Relaxed structures from a DFT study of interstitial H near the interface of amorphous HfO2 on amorphous InGa3Zn2O8

They can include metastable forms and reference structures, such as a clean host or a free molecule. Learned potentials proposed many of the starting structures, and made any amorphous part.

A periodic cell (Ga30HHf40In10O160Zn20, charge +1), relaxed in r2SCAN:
261
Lattice="11 0 0 0 11 0 0 0 25.96" pbc="T T T"
O 8.178 1.232 0.039
Ga 1.087 4.825 0.044
O 5.705 8.777 0.328
O 0.658 1.228 0.352
Ga 1.636 9.286 0.4
O 4.093 0.014 0.611
O 9.61 5.799 0.602
O 0.306 8.003 0.666
O 4.329 5.737 0.772
Zn 4.718 1.849 0.925
O 3.178 8.337 0.861
In 9.756 2.338 1.123
O 7.842 9.591 1.28
O 1.522 5.617 1.583
Zn 7.433 0.472 1.675
O 7.078 5.973 1.718
Zn 6.925 7.916 1.721
Ga 4.493 9.562 1.788
In 9.899 9.65 1.785
H 6.833 3.001 1.871
O 1.048 10.263 1.919
Ga 1.436 1.194 2.081
O 5.886 2.921 2.106
Zn 5.525 4.848 2.116
O 3.176 1.883 2.228
Ga 0.208 6.851 2.221
O 8.544 3.572 2.381
O 9.329 0.686 2.468
O 0.453 2.764 2.458
Ga 8.787 5.483 2.457
In 3.188 6.665 2.47
O 9.4 7.641 2.475
O 5.085 7.888 2.83
O 5.915 0.048 2.851
O 1.5 7.776 3.187
O 10.497 5.501 3.333
O 3.45 9.958 3.351
Zn 3.1 3.268 3.492
O 4.138 4.925 3.526
Zn 4.136 0.72 3.65
Ga 1.572 9.582 3.71
Ga 0.294 3.969 3.821
O 1.265 0.645 4.059
Zn 8.127 2.844 4.092
O 10.317 9.591 4.079
O 8.154 5.996 4.267
Ga 6.793 10.628 4.412
In 10.163 0.667 4.471
In 9.021 7.91 4.516
O 7.046 8.836 4.591
O 1.879 4.195 4.746
Ga 5.345 7.856 4.651
O 3.329 6.952 4.923
O 8.087 0.92 4.964
O 10.122 2.958 4.952
O 3.709 1.966 5.066
O 6.666 3.517 5.096
Ga 3.428 5.17 5.311
Ga 7.15 5.198 5.534
O 1.685 9.4 5.612
O 5.787 6.403 5.681
O 5.863 0.226 5.895
In 1.95 1.154 6.004
Zn 5.094 2.859 6.101
Ga 2.747 8.079 6.217
O 4.585 8.679 6.348
O 10.845 0.32 6.545
O 9.749 7.852 6.455
Zn 10.994 9.309 6.605
Ga 7.462 1.051 6.78
Ga 10.451 3.356 6.751
O 4.093 4.455 6.865
Ga 4.795 10.359 7.101
O 1.082 2.621 7.237
O 10.529 5.09 7.301
O 7.906 5.186 7.251
O 3.105 0.046 7.402
Zn 5.672 7.221 7.396
O 6.302 2.275 7.544
O 9.095 2.283 7.54
Ga 9.125 6.572 7.619
O 2.017 7.409 7.746
O 8.35 10.699 7.746
Ga 9.95 0.593 8.197
O 7.41 7.624 8.214
Zn 0.912 5.845 8.309
In 7.699 3.581 8.641
O 0.404 9.804 8.626
O 5.836 10.407 8.583
Ga 4.215 4.637 8.806
Ga 7.474 9.391 8.849
O 4.556 6.626 8.867
Ga 2.211 10.324 8.879
Zn 1.751 2.648 8.978
O 3.76 2.843 9.145
Zn 5.456 1.528 9.171
O 10.216 6.875 9.201
Ga 2.863 7.366 9.466
O 3.488 9.16 9.525
O 6.024 4.589 9.597
O 2.377 5.448 9.61
O 1.935 0.764 9.935
O 9.91 0.986 10.019
Ga 10.74 8.68 9.993
O 7.181 2.029 10.055
O 8.965 9.305 10.116
In 6.333 6.624 10.179
O 8.868 4.151 10.415
O 6.436 8.824 10.47
O 1.353 7.842 10.603
O 1.136 3.13 10.727
Ga 9.56 5.859 10.673
Ga 4.871 9.872 10.66
O 4.827 0.69 10.764
Ga 8.313 0.931 11.003
Zn 0.49 0.442 11.127
In 3.292 1.985 11.185
O 8.154 6.85 11.176
Ga 1.849 4.774 11.425
Zn 7.202 3.478 11.498
O 3.56 4.01 11.684
O 10.975 5.309 11.688
Ga 7.966 8.801 11.679
O 5.067 6.673 11.842
O 0.092 9.604 11.864
In 10.255 3.156 12.021
O 7.723 10.676 12.206
O 4.491 9.342 12.359
O 8.329 2.118 12.484
Ga 4.741 5.055 12.528
Ga 1.137 8.043 12.497
O 10.954 1.297 12.789
O 2.119 6.324 12.824
O 2.777 0.931 12.9
O 6.28 4.159 12.961
Zn 5.686 8.047 13.159
O 1.29 3.715 13.292
O 10.589 7.388 13.399
O 7.586 8.238 13.366
Zn 10.375 10.436 13.459
Zn 3.466 10.233 13.602
O 9.714 4.201 13.845
Hf 0.265 5.509 13.875
Hf 7.421 0.831 14.078
Hf 1.531 1.925 14.093
O 2.101 8.624 14.063
O 4.344 5.243 14.383
Zn 8.923 7.427 14.495
O 5.716 2.054 14.705
Hf 3.192 6.918 14.698
O 8.946 10.712 14.733
O 4.926 7.95 14.945
Hf 5.829 4.044 15.024
O 0.585 10.906 15.045
O 6.131 10.637 15.222
O 8.431 2.163 15.352
O 1.695 5.636 15.361
O 2.977 2.389 15.502
O 3.338 10.566 15.497
O 7.412 5.074 15.619
O 10.129 5.943 15.643
O 0.293 2.343 15.689
Hf 9.221 4.07 15.87
Hf 9.946 0.909 16.098
Hf 4.61 0.995 16.108
O 7.969 7.895 16.11
Hf 1.598 9.5 16.114
Hf 6.179 8.888 16.367
O 2.699 7.67 16.587
O 0.023 8.152 16.642
O 5.462 4.027 17.026
Hf 1.834 3.022 17.146
O 10.998 4.14 17.148
Hf 0.747 6.254 17.061
O 5.499 7.237 17.538
O 10.181 10.437 17.472
O 5.998 1.267 17.575
Hf 9.17 8.576 17.632
O 8.479 4.354 17.805
Hf 6.842 5.662 17.763
O 4.967 9.778 17.847
O 7.536 9.777 17.788
O 3.546 1.921 17.884
O 9.54 1.893 17.888
O 2.228 10.075 17.868
O 2.242 4.859 18.003
Hf 3.7 8.137 18.417
O 1.085 1.738 18.489
O 8.237 6.953 18.639
Hf 5.336 2.879 18.782
O 10.786 5.814 18.875
Hf 10.062 3.704 18.967
O 1.672 7.552 18.979
Hf 6.445 10.958 19.144
Hf 10.115 0.456 19.24
Hf 2.729 0.507 19.282
O 6.126 4.832 19.436
O 10.147 8.51 19.465
O 3.868 6.506 19.672
O 6.977 2.189 19.798
Hf 1.814 5.654 19.897
O 4.697 0.945 19.966
O 3.306 9.454 20.078
O 0.832 10.808 20.133
O 8.376 10.835 20.073
O 0.793 3.904 20.275
Hf 9.475 6.656 20.256
O 4.246 3.439 20.416
O 9.914 2.112 20.463
O 9.003 4.659 20.515
Hf 0.995 8.812 20.516
O 6.168 9.641 20.736
O 2.415 1.596 21.105
Hf 4.777 5.322 21.147
Hf 7.622 3.319 21.338
O 0.368 6.79 21.253
Hf 0.622 2.314 21.526
O 8.217 7.618 21.523
O 2.673 5.572 21.714
Hf 8.092 9.633 21.731
Hf 4.438 9.03 21.839
O 10.291 9.528 21.836
Hf 4.265 1.977 21.965
O 6.702 4.982 22.047
O 5.252 7.132 22.049
O 2.304 8.415 22.094
O 6.276 2.137 22.511
O 4.377 10.93 22.491
O 4.289 3.954 22.874
O 8.729 2.817 22.964
Hf 1.614 6.743 23.035
Hf 7.086 6.817 23.094
O 0.41 0.943 23.182
O 0.553 3.448 23.154
O 6.791 8.892 23.253
O 8.618 10.662 23.441
O 9.009 5.992 23.542
Hf 10.711 10.117 23.692
O 0.269 8.144 23.844
O 3.2 1.619 23.941
Hf 9.735 4.218 24.044
O 4.143 8.846 23.991
Hf 7.106 2.101 24.433
O 3.081 6.274 24.376
O 0.384 5.745 24.533
Hf 3.979 10.792 24.521
O 5.816 5.987 24.622
Hf 1.336 2.059 24.65
O 6.096 0.227 24.751
Hf 4.219 4.433 24.753
O 1.823 10.268 24.828
O 7.903 7.593 25.084
Hf 7.526 9.724 25.06
O 8.039 3.829 25.166
Hf 9.953 7.28 25.174
O 5.433 2.908 25.325
O 2.454 3.694 25.443
Hf 4.463 7.414 25.395
O 9.671 9.519 25.41
O 10.798 3.447 25.621
Zn 7.487 5.545 25.828

A periodic cell (Ga30HHf40In10O160Zn20, net moment 1 μB), relaxed in r2SCAN:
261
Lattice="11 0 0 0 11 0 0 0 25.96" pbc="T T T"
O 8.18 1.225 0.026
Ga 1.087 4.823 0.04
O 0.669 1.23 0.344
O 5.715 8.775 0.314
Ga 1.639 9.282 0.397
O 4.089 0.009 0.601
O 9.589 5.79 0.567
O 0.307 7.995 0.654
O 4.333 5.727 0.756
Zn 4.723 1.84 0.934
O 3.183 8.335 0.853
In 9.758 2.338 1.126
O 7.846 9.591 1.268
O 1.526 5.625 1.568
Zn 7.44 0.474 1.68
O 7.074 5.98 1.715
Zn 6.924 7.925 1.74
Ga 4.497 9.568 1.793
In 9.902 9.648 1.786
H 6.844 3.005 1.875
O 1.051 10.261 1.904
Ga 1.439 1.193 2.083
O 5.893 2.922 2.096
Zn 5.53 4.847 2.122
O 3.181 1.883 2.223
Ga 0.212 6.853 2.219
O 0.458 2.77 2.446
O 8.538 3.575 2.369
O 9.331 0.687 2.458
Ga 8.784 5.485 2.457
In 3.191 6.664 2.474
O 9.397 7.628 2.462
O 5.903 0.033 2.832
O 5.083 7.889 2.818
O 1.501 7.778 3.178
O 10.501 5.491 3.308
O 3.442 9.953 3.346
Zn 3.114 3.264 3.501
O 4.141 4.932 3.518
Zn 4.129 0.711 3.662
Ga 1.56 9.583 3.711
Ga 0.299 3.965 3.821
O 1.265 0.643 4.046
O 10.326 9.585 4.047
Zn 8.136 2.847 4.094
O 8.162 5.992 4.264
Ga 6.788 10.627 4.404
In 10.163 0.66 4.475
In 9.023 7.912 4.515
Ga 5.338 7.86 4.648
O 7.044 8.83 4.564
O 1.885 4.205 4.737
O 10.119 2.964 4.946
O 3.328 6.959 4.916
O 8.085 0.919 4.954
O 3.713 1.97 5.061
O 6.659 3.521 5.078
Ga 3.435 5.176 5.314
Ga 7.148 5.197 5.529
O 1.676 9.393 5.611
O 5.783 6.402 5.673
O 5.865 0.218 5.894
In 1.948 1.16 6.008
Zn 5.097 2.862 6.1
Ga 2.748 8.081 6.221
O 4.587 8.677 6.35
O 10.842 0.32 6.546
O 9.744 7.863 6.456
Zn 10.999 9.31 6.631
Ga 10.448 3.363 6.749
Ga 7.463 1.051 6.776
O 4.095 4.456 6.87
Ga 4.795 10.359 7.105
O 1.082 2.638 7.238
O 10.522 5.104 7.289
O 7.892 5.191 7.251
O 3.104 0.046 7.408
Zn 5.675 7.218 7.394
O 6.3 2.275 7.543
O 9.094 2.288 7.541
Ga 9.124 6.573 7.615
O 2.019 7.41 7.754
O 8.348 10.704 7.758
Ga 9.949 0.604 8.204
O 7.408 7.625 8.226
Zn 0.916 5.84 8.298
In 7.697 3.583 8.638
O 0.404 9.807 8.638
O 5.828 10.405 8.598
Ga 4.217 4.632 8.81
O 4.56 6.62 8.872
Ga 7.474 9.395 8.858
Ga 2.213 10.324 8.883
Zn 1.745 2.642 8.981
Zn 5.453 1.519 9.169
O 3.759 2.838 9.155
O 10.217 6.875 9.204
Ga 2.865 7.364 9.474
O 3.487 9.158 9.542
O 6.027 4.58 9.628
O 2.375 5.448 9.618
O 1.94 0.761 9.951
O 9.905 0.996 10.036
Ga 10.739 8.672 9.994
O 7.179 2.025 10.053
O 8.967 9.306 10.131
In 6.339 6.626 10.179
O 8.871 4.148 10.428
O 6.438 8.825 10.487
O 1.351 7.841 10.617
O 1.127 3.127 10.735
Ga 9.561 5.86 10.672
Ga 4.873 9.873 10.664
O 4.843 0.693 10.786
Ga 8.301 0.926 11.008
Zn 0.483 0.441 11.132
In 3.298 1.981 11.188
O 8.157 6.848 11.194
Ga 1.845 4.772 11.418
Zn 7.178 3.48 11.481
O 3.552 4.008 11.7
O 10.977 5.315 11.697
Ga 7.97 8.796 11.69
O 5.069 6.676 11.848
O 0.096 9.61 11.884
In 10.238 3.155 12.006
O 7.728 10.672 12.223
O 4.488 9.345 12.367
O 8.304 2.118 12.494
Ga 4.739 5.057 12.527
Ga 1.136 8.049 12.505
O 10.945 1.305 12.801
O 2.121 6.332 12.839
O 2.777 0.937 12.912
O 6.279 4.162 12.966
Zn 5.684 8.05 13.159
O 1.296 3.722 13.302
O 10.592 7.391 13.416
O 7.582 8.24 13.382
Zn 10.366 10.439 13.465
Zn 3.461 10.238 13.603
O 9.718 4.196 13.849
Hf 0.266 5.508 13.875
Hf 7.421 0.835 14.076
Hf 1.523 1.935 14.088
O 2.1 8.629 14.078
O 4.344 5.242 14.39
Zn 8.923 7.426 14.497
O 5.713 2.055 14.706
Hf 3.19 6.915 14.699
O 8.941 10.713 14.744
Hf 5.832 4.045 15.018
O 4.925 7.948 14.951
O 0.578 10.903 15.057
O 6.126 10.638 15.226
O 8.431 2.164 15.358
O 1.695 5.633 15.367
O 2.973 2.388 15.507
O 3.338 10.566 15.503
O 7.415 5.075 15.62
O 10.131 5.941 15.649
O 0.291 2.343 15.694
Hf 9.224 4.069 15.868
Hf 9.944 0.909 16.102
Hf 4.608 0.997 16.107
O 7.967 7.888 16.117
Hf 1.6 9.499 16.112
Hf 6.178 8.889 16.363
O 2.696 7.664 16.593
O 0.022 8.154 16.647
O 5.465 4.027 17.026
Hf 1.833 3.02 17.146
Hf 0.747 6.255 17.061
O 10.999 4.139 17.152
O 5.499 7.237 17.541
O 10.176 10.437 17.479
O 5.998 1.268 17.574
Hf 9.169 8.574 17.634
O 8.479 4.354 17.806
Hf 6.843 5.663 17.76
O 4.969 9.778 17.847
O 7.537 9.777 17.787
O 3.546 1.922 17.887
O 9.54 1.892 17.894
O 2.232 10.07 17.87
O 2.243 4.857 18.005
Hf 3.7 8.138 18.417
O 1.086 1.73 18.487
O 8.237 6.951 18.643
Hf 5.338 2.881 18.78
O 10.786 5.815 18.875
Hf 10.06 3.704 18.967
O 1.672 7.553 18.982
Hf 6.447 10.959 19.141
Hf 10.12 0.455 19.243
Hf 2.733 0.503 19.282
O 6.125 4.834 19.433
O 10.147 8.509 19.466
O 3.866 6.504 19.671
O 6.98 2.192 19.794
Hf 1.815 5.654 19.895
O 4.7 0.945 19.964
O 3.312 9.454 20.079
O 0.837 10.806 20.135
O 8.377 10.838 20.071
O 0.794 3.902 20.27
Hf 9.477 6.655 20.26
O 4.248 3.438 20.416
O 9.916 2.112 20.465
O 9.004 4.659 20.515
Hf 0.997 8.81 20.519
O 6.17 9.641 20.729
O 2.417 1.598 21.102
Hf 4.778 5.319 21.148
Hf 7.623 3.318 21.34
O 0.37 6.788 21.251
Hf 0.624 2.316 21.526
O 8.218 7.622 21.519
O 2.672 5.566 21.711
Hf 8.093 9.636 21.729
Hf 4.445 9.03 21.841
O 10.293 9.531 21.832
Hf 4.266 1.979 21.968
O 6.705 4.981 22.044
O 5.254 7.13 22.043
O 2.31 8.41 22.09
O 6.278 2.133 22.504
O 4.378 10.931 22.486
O 4.294 3.955 22.874
O 8.732 2.816 22.96
Hf 1.619 6.738 23.035
O 0.549 3.452 23.149
Hf 7.088 6.821 23.093
O 0.41 0.945 23.178
O 6.781 8.898 23.24
O 8.618 10.663 23.435
O 9.012 5.991 23.523
Hf 10.717 10.116 23.691
O 0.271 8.141 23.831
O 3.197 1.617 23.933
Hf 9.731 4.221 24.047
O 4.144 8.844 23.986
Hf 7.105 2.096 24.431
O 3.088 6.276 24.367
O 0.387 5.744 24.526
Hf 3.976 10.789 24.519
Hf 1.336 2.062 24.648
O 5.824 5.988 24.616
O 6.091 0.224 24.742
Hf 4.226 4.434 24.761
O 1.818 10.258 24.817
O 7.907 7.601 25.057
Hf 7.525 9.726 25.059
O 8.029 3.828 25.154
Hf 9.953 7.281 25.164
O 5.429 2.899 25.319
O 2.454 3.696 25.432
Hf 4.467 7.414 25.399
O 9.675 9.518 25.4
O 10.798 3.446 25.617
Zn 7.489 5.545 25.832

A periodic cell (Ga30HHf40In10O160Zn20, charge -1), relaxed in r2SCAN:
261
Lattice="11 0 0 0 11 0 0 0 25.96" pbc="T T T"
O 6.354 8.378 0.021
O 1.012 1.222 0.188
Ga 1.884 9.182 0.619
O 4.409 10.982 0.644
Ga 0.837 4.455 0.684
O 4.546 5.707 0.709
O 0.648 7.86 0.723
O 3.55 8.403 0.927
Zn 4.591 1.962 0.98
In 9.296 2.558 0.958
O 10.333 5.683 0.952
O 7.729 10.011 1.399
Zn 6.919 0.792 1.591
O 7.205 5.878 1.703
O 1.918 5.496 1.835
Zn 7.132 7.971 1.825
In 9.824 9.859 1.808
O 1.061 10.286 1.873
Ga 1.127 1.306 2.135
O 6.166 2.617 2.076
Zn 5.739 4.598 2.106
Ga 4.515 9.749 2.106
O 10.041 0.999 2.245
O 3.043 1.968 2.179
O 0.641 3.229 2.224
Ga 0.537 6.759 2.278
O 9.129 7.764 2.274
In 3.499 6.758 2.537
O 8.808 3.716 2.598
Ga 8.894 5.604 2.572
Zn 2.801 3.75 2.867
O 5.278 8.063 2.869
O 5.708 0.04 3.013
O 1.705 7.896 3.119
O 4.322 4.91 3.439
O 3.334 10.103 3.472
Zn 7.459 2.784 3.641
O 10.596 5.81 3.576
Zn 3.932 0.957 3.705
Ga 1.491 9.681 3.728
Ga 0.259 4.119 3.895
O 10.298 9.697 3.95
O 1.215 0.783 4.041
O 8.158 6.101 4.282
Ga 6.777 10.661 4.444
In 10.123 0.837 4.494
In 9.114 7.975 4.479
O 1.964 4.251 4.619
Ga 5.506 7.915 4.727
O 7.154 8.899 4.667
O 8.036 1.041 4.801
O 3.428 6.912 4.878
O 10.32 2.994 4.993
O 6.58 3.583 5.098
Ga 3.524 5.092 5.236
O 3.698 1.967 5.262
Ga 7.211 5.208 5.545
O 1.613 9.349 5.59
O 5.859 6.432 5.719
O 5.939 0.255 5.969
In 1.915 1.268 6.049
Ga 2.768 8.07 6.132
Zn 5.065 2.897 6.184
O 4.598 8.719 6.325
O 10.842 0.373 6.548
O 9.761 7.939 6.451
Ga 7.506 1.159 6.731
Zn 0.023 9.364 6.708
Ga 10.472 3.44 6.781
O 4.098 4.525 6.894
Ga 4.78 10.412 7.1
O 10.549 5.199 7.247
O 1.078 2.709 7.328
O 7.935 5.223 7.268
O 3.066 0.033 7.408
Zn 5.666 7.252 7.423
O 9.107 2.351 7.533
O 6.333 2.339 7.569
Ga 9.134 6.645 7.604
O 2.062 7.467 7.724
O 8.348 10.795 7.766
Ga 9.958 0.675 8.218
O 7.419 7.678 8.227
Zn 0.951 5.908 8.25
O 5.799 10.426 8.618
In 7.703 3.633 8.664
O 0.411 9.868 8.672
Ga 4.224 4.669 8.818
Ga 7.469 9.456 8.841
O 4.569 6.663 8.903
Ga 2.227 10.36 8.913
Zn 1.774 2.671 9.042
Zn 5.497 1.515 9.166
O 3.787 2.864 9.171
O 10.222 6.929 9.201
Ga 2.871 7.41 9.461
O 2.377 5.484 9.604
O 3.485 9.195 9.604
O 6.031 4.622 9.657
O 1.983 0.792 10.007
Ga 10.731 8.717 10.003
O 9.93 1.063 10.067
O 7.2 2.058 10.068
O 8.959 9.374 10.131
In 6.355 6.667 10.186
O 8.88 4.178 10.453
O 6.442 8.85 10.493
O 1.351 7.872 10.607
Ga 9.576 5.894 10.656
Ga 4.888 9.903 10.694
O 4.905 0.724 10.818
O 1.127 3.163 10.782
Ga 8.305 0.933 11.005
Zn 0.506 0.485 11.165
In 3.369 2.015 11.201
O 8.179 6.885 11.196
Ga 1.847 4.833 11.401
Zn 7.189 3.487 11.516
O 3.545 4.054 11.691
O 10.99 5.365 11.69
Ga 7.969 8.818 11.683
O 5.107 6.716 11.878
O 0.096 9.646 11.863
In 10.252 3.148 11.978
O 7.703 10.69 12.221
O 4.523 9.399 12.414
O 8.325 2.112 12.504
Ga 4.752 5.09 12.505
Ga 1.146 8.088 12.491
O 2.113 6.373 12.825
O 0.007 1.331 12.872
O 2.858 0.999 12.952
O 6.223 4.113 12.988
Zn 5.699 8.086 13.201
O 1.319 3.794 13.347
O 10.601 7.461 13.423
O 7.597 8.271 13.384
Zn 10.341 10.424 13.455
Zn 3.455 10.257 13.644
O 9.718 4.205 13.785
Hf 0.237 5.559 13.848
Hf 7.413 0.828 14.061
Hf 1.609 2.03 14.081
O 2.119 8.655 14.069
O 4.271 5.261 14.353
Zn 8.933 7.515 14.526
O 5.734 2.02 14.701
Hf 3.167 6.94 14.691
O 8.883 10.682 14.736
Hf 5.667 4.008 15.034
O 4.909 7.956 14.978
O 0.436 10.683 15.076
O 8.499 2.151 15.318
O 6.098 10.618 15.285
O 1.641 5.701 15.351
O 3.094 2.529 15.503
O 3.258 10.629 15.543
O 7.258 5.071 15.575
O 10.041 5.975 15.599
Hf 9.072 4.129 15.749
O 0.506 2.079 15.789
Hf 9.938 0.833 16.091
Hf 4.604 0.995 16.109
O 7.931 7.901 16.145
Hf 1.556 9.446 16.141
Hf 6.144 8.866 16.423
O 2.694 7.667 16.604
O 10.977 8.104 16.721
O 5.389 3.917 17.037
O 10.928 4.086 16.991
Hf 0.656 6.198 17.056
Hf 1.832 2.974 17.158
O 10.048 10.372 17.506
O 5.934 1.185 17.628
O 5.452 7.17 17.552
O 8.406 4.255 17.678
Hf 9.108 8.477 17.737
Hf 6.807 5.607 17.793
O 3.472 1.845 17.895
O 9.499 1.809 17.878
O 4.909 9.696 17.94
O 7.454 9.668 17.933
O 2.098 10.091 17.903
O 2.151 4.819 18.003
Hf 3.662 8.061 18.429
O 1.016 1.791 18.603
O 8.211 6.822 18.662
Hf 5.261 2.823 18.807
Hf 10.018 3.627 18.84
O 10.721 5.743 18.873
O 1.63 7.498 18.983
Hf 10.022 0.392 19.249
Hf 6.373 10.911 19.231
Hf 2.642 0.478 19.315
O 6.036 4.758 19.416
O 10.108 8.421 19.54
O 3.807 6.445 19.685
O 6.895 2.081 19.803
Hf 1.746 5.609 19.911
O 4.601 0.91 19.997
O 3.22 9.405 20.09
O 8.326 10.782 20.139
O 8.809 4.501 20.2
O 0.727 10.786 20.197
O 0.682 3.887 20.291
O 4.15 3.424 20.425
Hf 9.438 6.465 20.415
O 9.772 2.072 20.461
Hf 0.944 8.75 20.507
O 6.113 9.716 20.963
O 2.335 1.594 21.125
Hf 4.705 5.298 21.181
Hf 7.625 3.239 21.277
O 0.38 6.771 21.253
O 8.028 7.649 21.292
Hf 0.511 2.259 21.447
O 2.619 5.548 21.738
Hf 8.078 9.583 21.811
Hf 4.324 9.005 21.864
O 10.243 9.429 21.924
Hf 4.182 1.985 21.98
O 6.598 4.852 21.973
O 5.284 7.149 22.027
O 2.257 8.406 22.143
O 9.081 5.627 22.404
O 6.189 2.1 22.47
O 4.163 10.926 22.501
O 4.199 3.957 22.912
Hf 7.244 6.615 22.92
O 8.606 2.84 23.009
O 0.399 3.487 23.024
Hf 1.603 6.711 23.088
O 0.45 0.907 23.225
O 7.287 8.623 23.53
O 8.674 10.733 23.483
Hf 10.644 10.117 23.715
Hf 9.631 4.418 23.934
O 3.175 1.698 23.99
O 0.339 8.193 23.967
O 4.31 8.904 24.022
Hf 7.023 2.148 24.361
O 0.22 5.75 24.358
O 3.141 6.373 24.378
Hf 1.306 2.341 24.483
O 5.841 5.917 24.465
Hf 3.969 10.837 24.547
O 6.077 0.24 24.57
O 8.538 6.341 24.704
Hf 4.115 4.499 24.805
O 1.986 10.209 25.058
Hf 7.537 9.931 25.166
O 5.383 2.961 25.35
O 8.1 3.755 25.296
Hf 10.244 7.247 25.381
Hf 4.699 7.429 25.362
O 10.696 3.33 25.532
O 2.308 3.855 25.52
O 9.609 9.346 25.504
H 1.434 0.35 25.828
Zn 7.197 5.396 25.831
O 8.073 1.13 25.855
